Relaxed structures from a DFT study of an ordered alloy with C on 1 of 16 Si sites in Si (Fd-3m); neutral Si15C cell of symmetry F-43m, in tension along [111]

They can include metastable forms, forms that only their symmetry keeps from distorting, and reference structures, such as a clean host or a free molecule. Many lattices were held, and may come from another functional.

The crystal with its guest (Si15C), relaxed in r2SCAN with its tensile strain held at 1% and its other strains free:
{"group": "R3m", "cell": {"a": 7.5, "c": 18.584}, "sites": [["C", "3a", 0, 0, 0.9999], ["Si", "3a", 0, 0, 0.1123], ["Si", "3a", 0, 0, 0.5002], ["Si", "3a", 0, 0, 0.6252], ["Si", "9b", 0.0007, 0.5003, 0.0001], ["Si", "9b", 0.0331, 0.5165, 0.629], ["Si", "9b", 0.1671, 0.3343, 0.8338], ["Si", "9b", 0.1674, 0.3348, 0.4579]]}

The crystal with its guest (Si15C), relaxed in r2SCAN with its tensile strain held at 2.5% and its other strains free:
{"group": "R3m", "cell": {"a": 7.482, "c": 18.86}, "sites": [["C", "3a", 0, 0, 0.9996], ["Si", "3a", 0, 0, 0.1121], ["Si", "3a", 0, 0, 0.5005], ["Si", "3a", 0, 0, 0.6247], ["Si", "9b", 0.0002, 0.5001, 0.0006], ["Si", "9b", 0.0327, 0.5164, 0.6289], ["Si", "9b", 0.1672, 0.3345, 0.834], ["Si", "9b", 0.1675, 0.335, 0.4575]]}

The crystal with its guest (Si15C), relaxed in r2SCAN with its tensile strain held at 5% and its other strains free:
{"group": "R3m", "cell": {"a": 7.456, "c": 19.321}, "sites": [["C", "3a", 0, 0, 0.9988], ["Si", "3a", 0, 0, 0.1123], ["Si", "3a", 0, 0, 0.5008], ["Si", "3a", 0, 0, 0.6239], ["Si", "9b", 0.0326, 0.5163, 0.6287], ["Si", "9b", 0.1669, 0.3338, 0.3346], ["Si", "9b", 0.1673, 0.3345, 0.8344], ["Si", "9b", 0.1676, 0.3352, 0.457]]}

The crystal with its guest (Si15C), relaxed in r2SCAN with its tensile strain held at 7.5% and its other strains free:
{"group": "R3m", "cell": {"a": 7.433, "c": 19.781}, "sites": [["C", "3a", 0, 0, 0.0026], ["Si", "3a", 0, 0, 0.3767], ["Si", "3a", 0, 0, 0.4991], ["Si", "3a", 0, 0, 0.8867], ["Si", "9b", 0.0009, 0.5004, 0.9982], ["Si", "9b", 0.0011, 0.5006, 0.4986], ["Si", "9b", 0.0021, 0.501, 0.8767], ["Si", "9b", 0.183, 0.3661, 0.7048]]}

The crystal with its guest (Si15C), relaxed in r2SCAN with its tensile strain held at 10% and its other strains free:
{"group": "R3m", "cell": {"a": 7.413, "c": 20.241}, "sites": [["C", "3a", 0, 0, 0.9917], ["Si", "3a", 0, 0, 0.1199], ["Si", "3a", 0, 0, 0.5008], ["Si", "3a", 0, 0, 0.6228], ["Si", "9b", 0.001, 0.5005, 0.5024], ["Si", "9b", 0.0345, 0.5172, 0.628], ["Si", "9b", 0.1673, 0.3347, 0.3351], ["Si", "9b", 0.1678, 0.3357, 0.4561]]}

The crystal with its guest (Si15C), relaxed in r2SCAN with its tensile strain held at 8.75% and its other strains free:
{"group": "R3m", "cell": {"a": 7.422, "c": 20.011}, "sites": [["C", "3a", 0, 0, 0.9949], ["Si", "3a", 0, 0, 0.1162], ["Si", "3a", 0, 0, 0.5009], ["Si", "3a", 0, 0, 0.623], ["Si", "9b", 0.0335, 0.5168, 0.6283], ["Si", "9b", 0.1667, 0.3335, 0.8352], ["Si", "9b", 0.1672, 0.3344, 0.3352], ["Si", "9b", 0.1678, 0.3355, 0.4563]]}

The crystal with its guest (Si15C), relaxed in r2SCAN with its tensile strain held at 12.5% and its other strains free:
{"group": "R3m", "cell": {"a": 7.394, "c": 20.701}, "sites": [["C", "3a", 0, 0, 0.984], ["Si", "3a", 0, 0, 0.1297], ["Si", "3a", 0, 0, 0.5006], ["Si", "3a", 0, 0, 0.6219], ["Si", "9b", 0.005, 0.5025, 0.5041], ["Si", "9b", 0.0367, 0.5183, 0.627], ["Si", "9b", 0.1676, 0.3352, 0.3348], ["Si", "9b", 0.1679, 0.3357, 0.4554]]}

The crystal with its guest (Si15C), relaxed in r2SCAN with its tensile strain held at 15% and its other strains free:
{"group": "R3m", "cell": {"a": 7.389, "c": 21.161}, "sites": [["C", "3a", 0, 0, 0.9798], ["Si", "3a", 0, 0, 0.1381], ["Si", "3a", 0, 0, 0.5002], ["Si", "3a", 0, 0, 0.6212], ["Si", "9b", 0.0088, 0.5044, 0.5046], ["Si", "9b", 0.0381, 0.5191, 0.6265], ["Si", "9b", 0.1676, 0.3351, 0.455], ["Si", "9b", 0.168, 0.336, 0.3341]]}

The crystal with its guest (Si15C), relaxed in r2SCAN with its tensile strain held at 11.25% and its other strains free:
{"group": "R3m", "cell": {"a": 7.403, "c": 20.471}, "sites": [["C", "3a", 0, 0, 0.9877], ["Si", "3a", 0, 0, 0.1253], ["Si", "3a", 0, 0, 0.5007], ["Si", "3a", 0, 0, 0.6222], ["Si", "9b", 0.0032, 0.5016, 0.5034], ["Si", "9b", 0.0358, 0.5179, 0.6274], ["Si", "9b", 0.1675, 0.3349, 0.3348], ["Si", "9b", 0.1678, 0.3357, 0.4557]]}

The crystal with its guest (Si15C), relaxed in r2SCAN with its tensile strain held at 10.63% and its other strains free:
{"group": "R3m", "cell": {"a": 7.407, "c": 20.356}, "sites": [["C", "3a", 0, 0, 0.0108], ["Si", "3a", 0, 0, 0.3776], ["Si", "3a", 0, 0, 0.4992], ["Si", "3a", 0, 0, 0.8768], ["Si", "9b", 0.0015, 0.5007, 0.9984], ["Si", "9b", 0.0023, 0.5012, 0.8775], ["Si", "9b", 0.1678, 0.3356, 0.8302], ["Si", "9b", 0.1843, 0.3686, 0.7057]]}

The crystal with its guest (Si15C), relaxed in r2SCAN with its tensile strain held at 17.5% and its other strains free:
{"group": "R3m", "cell": {"a": 7.387, "c": 21.621}, "sites": [["C", "3a", 0, 0, 0.9758], ["Si", "3a", 0, 0, 0.1474], ["Si", "3a", 0, 0, 0.4995], ["Si", "3a", 0, 0, 0.6206], ["Si", "9b", 0.0134, 0.5067, 0.5049], ["Si", "9b", 0.0397, 0.5199, 0.6263], ["Si", "9b", 0.1671, 0.3342, 0.4546], ["Si", "9b", 0.1685, 0.337, 0.3331]]}

The crystal with its guest (Si15C), relaxed in r2SCAN with its tensile strain held at 18.75% and its other strains free:
{"group": "R3m", "cell": {"a": 7.385, "c": 21.851}, "sites": [["C", "3a", 0, 0, 0.9751], ["Si", "3a", 0, 0, 0.151], ["Si", "3a", 0, 0, 0.4991], ["Si", "3a", 0, 0, 0.6202], ["Si", "9b", 0.0153, 0.5077, 0.5046], ["Si", "9b", 0.0402, 0.5201, 0.6264], ["Si", "9b", 0.1668, 0.3335, 0.4546], ["Si", "9b", 0.1688, 0.3375, 0.3326]]}

The crystal with its guest (Si15C), relaxed in r2SCAN with its tensile strain held at 22.5% and its other strains free:
{"group": "R3m", "cell": {"a": 7.366, "c": 22.541}, "sites": [["C", "3a", 0, 0, 0.9736], ["Si", "3a", 0, 0, 0.1551], ["Si", "3a", 0, 0, 0.4987], ["Si", "3a", 0, 0, 0.6197], ["Si", "9b", 0.0002, 0.5001, 0.1215], ["Si", "9b", 0.0179, 0.509, 0.5042], ["Si", "9b", 0.0399, 0.52, 0.6269], ["Si", "9b", 0.1695, 0.3391, 0.3317]]}

The crystal with its guest (Si15C), relaxed in r2SCAN with its tensile strain held at 25% and its other strains free:
{"group": "R3m", "cell": {"a": 7.36, "c": 23.001}, "sites": [["C", "3a", 0, 0, 0.972], ["Si", "3a", 0, 0, 0.1566], ["Si", "3a", 0, 0, 0.499], ["Si", "3a", 0, 0, 0.6189], ["Si", "9b", 0.0005, 0.5003, 0.123], ["Si", "9b", 0.0186, 0.5093, 0.5044], ["Si", "9b", 0.0394, 0.5197, 0.6269], ["Si", "9b", 0.17, 0.34, 0.3302]]}

The crystal with its guest (Si15C), relaxed in r2SCAN with its tensile strain held at 20% and its other strains free:
{"group": "R3m", "cell": {"a": 7.378, "c": 22.081}, "sites": [["C", "3a", 0, 0, 0.0254], ["Si", "3a", 0, 0, 0.38], ["Si", "3a", 0, 0, 0.501], ["Si", "3a", 0, 0, 0.8476], ["Si", "9b", 0.0002, 0.5001, 0.8787], ["Si", "9b", 0.0046, 0.5023, 0.001], ["Si", "9b", 0.1747, 0.3495, 0.8288], ["Si", "9b", 0.1868, 0.3735, 0.7069]]}

The crystal with its guest (Si15C), relaxed in PBEsol with its tensile strain held at 1% and its other strains free:
{"group": "R3m", "cell": {"a": 7.485, "c": 18.555}, "sites": [["C", "3a", 0, 0, 0.0001], ["Si", "3a", 0, 0, 0.3747], ["Si", "3a", 0, 0, 0.4997], ["Si", "3a", 0, 0, 0.8885], ["Si", "9b", 0.0021, 0.501, 0.8756], ["Si", "9b", 0.0024, 0.5012, 0.4992], ["Si", "9b", 0.1677, 0.3353, 0.3335], ["Si", "9b", 0.1842, 0.3685, 0.7041]]}

The crystal with its guest (Si15C), relaxed in PBEsol with its tensile strain held at 2.5% and its other strains free:
{"group": "R3m", "cell": {"a": 7.463, "c": 18.83}, "sites": [["C", "3a", 0, 0, 0.0003], ["Si", "3a", 0, 0, 0.3755], ["Si", "3a", 0, 0, 0.4995], ["Si", "3a", 0, 0, 0.8889], ["Si", "9b", 0.0024, 0.5012, 0.8759], ["Si", "9b", 0.0027, 0.5014, 0.4988], ["Si", "9b", 0.1674, 0.3347, 0.3329], ["Si", "9b", 0.184, 0.3681, 0.7043]]}

The crystal with its guest (Si15C), relaxed in PBEsol with its tensile strain held at 5% and its other strains free:
{"group": "R3m", "cell": {"a": 7.432, "c": 19.289}, "sites": [["C", "3a", 0, 0, 0.0007], ["Si", "3a", 0, 0, 0.3765], ["Si", "3a", 0, 0, 0.4994], ["Si", "3a", 0, 0, 0.8892], ["Si", "9b", 0.003, 0.5015, 0.8764], ["Si", "9b", 0.0032, 0.5016, 0.4984], ["Si", "9b", 0.1669, 0.3337, 0.332], ["Si", "9b", 0.1839, 0.3677, 0.7046]]}

The crystal with its guest (Si15C), relaxed in PBEsol with its tensile strain held at 7.5% and its other strains free:
{"group": "R3m", "cell": {"a": 7.403, "c": 19.749}, "sites": [["C", "3a", 0, 0, 0.9983], ["Si", "3a", 0, 0, 0.1111], ["Si", "3a", 0, 0, 0.5009], ["Si", "3a", 0, 0, 0.6228], ["Si", "9b", 0.0344, 0.5172, 0.6286], ["Si", "9b", 0.1667, 0.3334, 0.3352], ["Si", "9b", 0.1684, 0.3367, 0.4564], ["Si", "9b", 0.1685, 0.3369, 0.8354]]}

The crystal with its guest (Si15C), relaxed in PBEsol with its tensile strain held at 10% and its other strains free:
{"group": "R3m", "cell": {"a": 7.373, "c": 20.208}, "sites": [["C", "3a", 0, 0, 0.9953], ["Si", "3a", 0, 0, 0.1138], ["Si", "3a", 0, 0, 0.5006], ["Si", "3a", 0, 0, 0.6218], ["Si", "9b", 0.0349, 0.5175, 0.6284], ["Si", "9b", 0.1673, 0.3346, 0.3356], ["Si", "9b", 0.1682, 0.3363, 0.8363], ["Si", "9b", 0.1688, 0.3376, 0.4559]]}

The crystal with its guest (Si15C), relaxed in PBEsol with its tensile strain held at 12.5% and its other strains free:
{"group": "R3m", "cell": {"a": 7.355, "c": 20.667}, "sites": [["C", "3a", 0, 0, 0.0145], ["Si", "3a", 0, 0, 0.3792], ["Si", "3a", 0, 0, 0.4997], ["Si", "3a", 0, 0, 0.8745], ["Si", "9b", 0.002, 0.501, 0.9983], ["Si", "9b", 0.0046, 0.5023, 0.8781], ["Si", "9b", 0.1677, 0.3355, 0.8282], ["Si", "9b", 0.1852, 0.3704, 0.7061]]}

The crystal with its guest (Si15C), relaxed in PBEsol with its tensile strain held at 11.25% and its other strains free:
{"group": "R3m", "cell": {"a": 7.366, "c": 20.438}, "sites": [["C", "3a", 0, 0, 0.9912], ["Si", "3a", 0, 0, 0.1189], ["Si", "3a", 0, 0, 0.5007], ["Si", "3a", 0, 0, 0.6215], ["Si", "9b", 0.036, 0.518, 0.6279], ["Si", "9b", 0.1671, 0.3341, 0.8371], ["Si", "9b", 0.1673, 0.3346, 0.3353], ["Si", "9b", 0.1687, 0.3374, 0.4555]]}

The crystal with its guest (Si15C), relaxed in PBEsol with its tensile strain held at 15% and its other strains free:
{"group": "R3m", "cell": {"a": 7.335, "c": 21.126}, "sites": [["C", "3a", 0, 0, 0.9815], ["Si", "3a", 0, 0, 0.1311], ["Si", "3a", 0, 0, 0.5001], ["Si", "3a", 0, 0, 0.6201], ["Si", "9b", 0.0051, 0.5025, 0.5061], ["Si", "9b", 0.0378, 0.5189, 0.6269], ["Si", "9b", 0.1682, 0.3363, 0.3348], ["Si", "9b", 0.1691, 0.3381, 0.4546]]}

The crystal with its guest (Si15C), relaxed in PBEsol with its tensile strain held at 13.75% and its other strains free:
{"group": "R3m", "cell": {"a": 7.347, "c": 20.897}, "sites": [["C", "3a", 0, 0, 0.0169], ["Si", "3a", 0, 0, 0.3793], ["Si", "3a", 0, 0, 0.4996], ["Si", "3a", 0, 0, 0.8714], ["Si", "9b", 0.002, 0.501, 0.9984], ["Si", "9b", 0.0043, 0.5022, 0.8784], ["Si", "9b", 0.1685, 0.3369, 0.8278], ["Si", "9b", 0.1855, 0.3709, 0.7064]]}

The crystal with its guest (Si15C), relaxed in PBEsol with its tensile strain held at 11.87% and its other strains free:
{"group": "R3m", "cell": {"a": 7.361, "c": 20.551}, "sites": [["C", "3a", 0, 0, 0.9884], ["Si", "3a", 0, 0, 0.1222], ["Si", "3a", 0, 0, 0.5006], ["Si", "3a", 0, 0, 0.6213], ["Si", "9b", 0.0006, 0.5003, 0.5044], ["Si", "9b", 0.0366, 0.5183, 0.6275], ["Si", "9b", 0.1674, 0.3348, 0.3352], ["Si", "9b", 0.1687, 0.3375, 0.4554]]}

The crystal with its guest (Si15C), relaxed in PBEsol with its tensile strain held at 20% and its other strains free:
{"group": "R3m", "cell": {"a": 7.325, "c": 22.045}, "sites": [["C", "3a", 0, 0, 0.9758], ["Si", "3a", 0, 0, 0.1493], ["Si", "3a", 0, 0, 0.4989], ["Si", "3a", 0, 0, 0.6182], ["Si", "9b", 0.0175, 0.5087, 0.5066], ["Si", "9b", 0.0399, 0.52, 0.6263], ["Si", "9b", 0.1681, 0.3363, 0.4536], ["Si", "9b", 0.169, 0.3379, 0.3327]]}

The crystal with its guest (Si15C), relaxed in PBEsol with its tensile strain held at 22.5% and its other strains free:
{"group": "R3m", "cell": {"a": 7.307, "c": 22.504}, "sites": [["C", "3a", 0, 0, 0.026], ["Si", "3a", 0, 0, 0.3831], ["Si", "3a", 0, 0, 0.5013], ["Si", "3a", 0, 0, 0.8429], ["Si", "9b", 0.0019, 0.5009, 0.88], ["Si", "9b", 0.0059, 0.503, 0.0016], ["Si", "9b", 0.1779, 0.3557, 0.8268], ["Si", "9b", 0.1866, 0.3732, 0.7071]]}

The crystal with its guest (Si15C), relaxed in PBEsol with its tensile strain held at 17.5% and its other strains free:
{"group": "R3m", "cell": {"a": 7.324, "c": 21.586}, "sites": [["C", "3a", 0, 0, 0.9785], ["Si", "3a", 0, 0, 0.1369], ["Si", "3a", 0, 0, 0.4999], ["Si", "3a", 0, 0, 0.6197], ["Si", "9b", 0.0086, 0.5043, 0.5065], ["Si", "9b", 0.0385, 0.5193, 0.6265], ["Si", "9b", 0.1682, 0.3365, 0.3343], ["Si", "9b", 0.1688, 0.3377, 0.4544]]}

The crystal with its guest (Si15C), relaxed in RPBE with its tensile strain held at 1% and its other strains free:
{"group": "R3m", "cell": {"a": 7.578, "c": 18.779}, "sites": [["C", "3a", 0, 0, 0.0001], ["Si", "3a", 0, 0, 0.3748], ["Si", "3a", 0, 0, 0.4998], ["Si", "3a", 0, 0, 0.8876], ["Si", "9b", 0.0008, 0.5004, 0.4996], ["Si", "9b", 0.0015, 0.5008, 0.8754], ["Si", "9b", 0.167, 0.3339, 0.3332], ["Si", "9b", 0.1832, 0.3664, 0.7043]]}

The crystal with its guest (Si15C), relaxed in RPBE with its tensile strain held at 2.5% and its other strains free:
{"group": "R3m", "cell": {"a": 7.561, "c": 19.058}, "sites": [["C", "3a", 0, 0, 0.9996], ["Si", "3a", 0, 0, 0.1122], ["Si", "3a", 0, 0, 0.5005], ["Si", "3a", 0, 0, 0.6246], ["Si", "9b", 0.0002, 0.5001, 0.0006], ["Si", "9b", 0.0328, 0.5164, 0.6288], ["Si", "9b", 0.1672, 0.3343, 0.834], ["Si", "9b", 0.1675, 0.335, 0.4575]]}

The crystal with its guest (Si15C), relaxed in RPBE with its tensile strain held at 5% and its other strains free:
{"group": "R3m", "cell": {"a": 7.535, "c": 19.522}, "sites": [["C", "3a", 0, 0, 0.0012], ["Si", "3a", 0, 0, 0.3761], ["Si", "3a", 0, 0, 0.4993], ["Si", "3a", 0, 0, 0.8875], ["Si", "9b", 0.0004, 0.5002, 0.9987], ["Si", "9b", 0.0011, 0.5006, 0.499], ["Si", "9b", 0.0019, 0.501, 0.8763], ["Si", "9b", 0.1831, 0.3661, 0.7047]]}

The crystal with its guest (Si15C), relaxed in RPBE with its tensile strain held at 7.5% and its other strains free:
{"group": "R3m", "cell": {"a": 7.513, "c": 19.987}, "sites": [["C", "3a", 0, 0, 0.9968], ["Si", "3a", 0, 0, 0.1145], ["Si", "3a", 0, 0, 0.5008], ["Si", "3a", 0, 0, 0.6233], ["Si", "9b", 0.0332, 0.5166, 0.6285], ["Si", "9b", 0.167, 0.3339, 0.8349], ["Si", "9b", 0.1671, 0.3342, 0.335], ["Si", "9b", 0.1677, 0.3355, 0.4565]]}

The crystal with its guest (Si15C), relaxed in RPBE with its tensile strain held at 10% and its other strains free:
{"group": "R3m", "cell": {"a": 7.492, "c": 20.452}, "sites": [["C", "3a", 0, 0, 0.9903], ["Si", "3a", 0, 0, 0.122], ["Si", "3a", 0, 0, 0.5007], ["Si", "3a", 0, 0, 0.6225], ["Si", "9b", 0.002, 0.501, 0.503], ["Si", "9b", 0.0354, 0.5177, 0.6277], ["Si", "9b", 0.1673, 0.3346, 0.3349], ["Si", "9b", 0.1679, 0.3358, 0.456]]}

The crystal with its guest (Si15C), relaxed in RPBE with its tensile strain held at 8.75% and its other strains free:
{"group": "R3m", "cell": {"a": 7.502, "c": 20.22}, "sites": [["C", "3a", 0, 0, 0.9937], ["Si", "3a", 0, 0, 0.1182], ["Si", "3a", 0, 0, 0.5009], ["Si", "3a", 0, 0, 0.6229], ["Si", "9b", 0.0007, 0.5003, 0.5022], ["Si", "9b", 0.0344, 0.5172, 0.628], ["Si", "9b", 0.1672, 0.3345, 0.335], ["Si", "9b", 0.1678, 0.3356, 0.4562]]}

The crystal with its guest (Si15C), relaxed in RPBE with its tensile strain held at 12.5% and its other strains free:
{"group": "R3m", "cell": {"a": 7.477, "c": 20.917}, "sites": [["C", "3a", 0, 0, 0.0169], ["Si", "3a", 0, 0, 0.3782], ["Si", "3a", 0, 0, 0.4995], ["Si", "3a", 0, 0, 0.8682], ["Si", "9b", 0.002, 0.501, 0.9989], ["Si", "9b", 0.0023, 0.5011, 0.8779], ["Si", "9b", 0.1696, 0.3392, 0.829], ["Si", "9b", 0.1854, 0.3709, 0.7066]]}

The crystal with its guest (Si15C), relaxed in RPBE with its tensile strain held at 11.25% and its other strains free:
{"group": "R3m", "cell": {"a": 7.483, "c": 20.684}, "sites": [["C", "3a", 0, 0, 0.0137], ["Si", "3a", 0, 0, 0.3778], ["Si", "3a", 0, 0, 0.4994], ["Si", "3a", 0, 0, 0.8726], ["Si", "9b", 0.0017, 0.5008, 0.9987], ["Si", "9b", 0.0024, 0.5012, 0.8777], ["Si", "9b", 0.1687, 0.3373, 0.8296], ["Si", "9b", 0.185, 0.37, 0.7062]]}

The crystal with its guest (Si15C), relaxed in RPBE with its tensile strain held at 10.63% and its other strains free:
{"group": "R3m", "cell": {"a": 7.488, "c": 20.569}, "sites": [["C", "3a", 0, 0, 0.9878], ["Si", "3a", 0, 0, 0.1253], ["Si", "3a", 0, 0, 0.5007], ["Si", "3a", 0, 0, 0.6223], ["Si", "9b", 0.0033, 0.5016, 0.5034], ["Si", "9b", 0.0362, 0.5181, 0.6274], ["Si", "9b", 0.1674, 0.3349, 0.3347], ["Si", "9b", 0.1678, 0.3357, 0.4558]]}

The crystal with its guest (Si15C), relaxed in RPBE with its tensile strain held at 15% and its other strains free:
{"group": "R3m", "cell": {"a": 7.473, "c": 21.382}, "sites": [["C", "3a", 0, 0, 0.9784], ["Si", "3a", 0, 0, 0.1402], ["Si", "3a", 0, 0, 0.5001], ["Si", "3a", 0, 0, 0.6213], ["Si", "9b", 0.0098, 0.5049, 0.5049], ["Si", "9b", 0.039, 0.5195, 0.6262], ["Si", "9b", 0.1675, 0.335, 0.4551], ["Si", "9b", 0.168, 0.3361, 0.3338]]}

The crystal with its guest (Si15C), relaxed in RPBE with its tensile strain held at 17.5% and its other strains free:
{"group": "R3m", "cell": {"a": 7.472, "c": 21.846}, "sites": [["C", "3a", 0, 0, 0.9754], ["Si", "3a", 0, 0, 0.149], ["Si", "3a", 0, 0, 0.4995], ["Si", "3a", 0, 0, 0.6207], ["Si", "9b", 0.0139, 0.5069, 0.5048], ["Si", "9b", 0.0401, 0.5201, 0.626], ["Si", "9b", 0.1668, 0.3337, 0.4548], ["Si", "9b", 0.1686, 0.3371, 0.3328]]}

The crystal with its guest (Si15C), relaxed in RPBE with its tensile strain held at 22.5% and its other strains free:
{"group": "R3m", "cell": {"a": 7.446, "c": 22.776}, "sites": [["C", "3a", 0, 0, 0.0272], ["Si", "3a", 0, 0, 0.3804], ["Si", "3a", 0, 0, 0.501], ["Si", "3a", 0, 0, 0.8443], ["Si", "9b", 0.0059, 0.5029, 0.002], ["Si", "9b", 0.1668, 0.3336, 0.2112], ["Si", "9b", 0.1758, 0.3515, 0.8286], ["Si", "9b", 0.1867, 0.3735, 0.7072]]}

The crystal with its guest (Si15C), relaxed in RPBE with its tensile strain held at 25% and its other strains free:
{"group": "R3m", "cell": {"a": 7.444, "c": 23.241}, "sites": [["C", "3a", 0, 0, 0.9703], ["Si", "3a", 0, 0, 0.1576], ["Si", "3a", 0, 0, 0.5004], ["Si", "3a", 0, 0, 0.618], ["Si", "9b", 0.0007, 0.5003, 0.1247], ["Si", "9b", 0.0183, 0.5092, 0.5059], ["Si", "9b", 0.0398, 0.5199, 0.6251], ["Si", "9b", 0.17, 0.3399, 0.3289]]}

The crystal with its guest (Si15C), relaxed in RPBE with its tensile strain held at 20% and its other strains free:
{"group": "R3m", "cell": {"a": 7.459, "c": 22.311}, "sites": [["C", "3a", 0, 0, 0.9741], ["Si", "3a", 0, 0, 0.1532], ["Si", "3a", 0, 0, 0.4992], ["Si", "3a", 0, 0, 0.6201], ["Si", "9b", 0.0165, 0.5083, 0.5048], ["Si", "9b", 0.0405, 0.5202, 0.626], ["Si", "9b", 0.1667, 0.3334, 0.455], ["Si", "9b", 0.169, 0.3381, 0.3321]]}
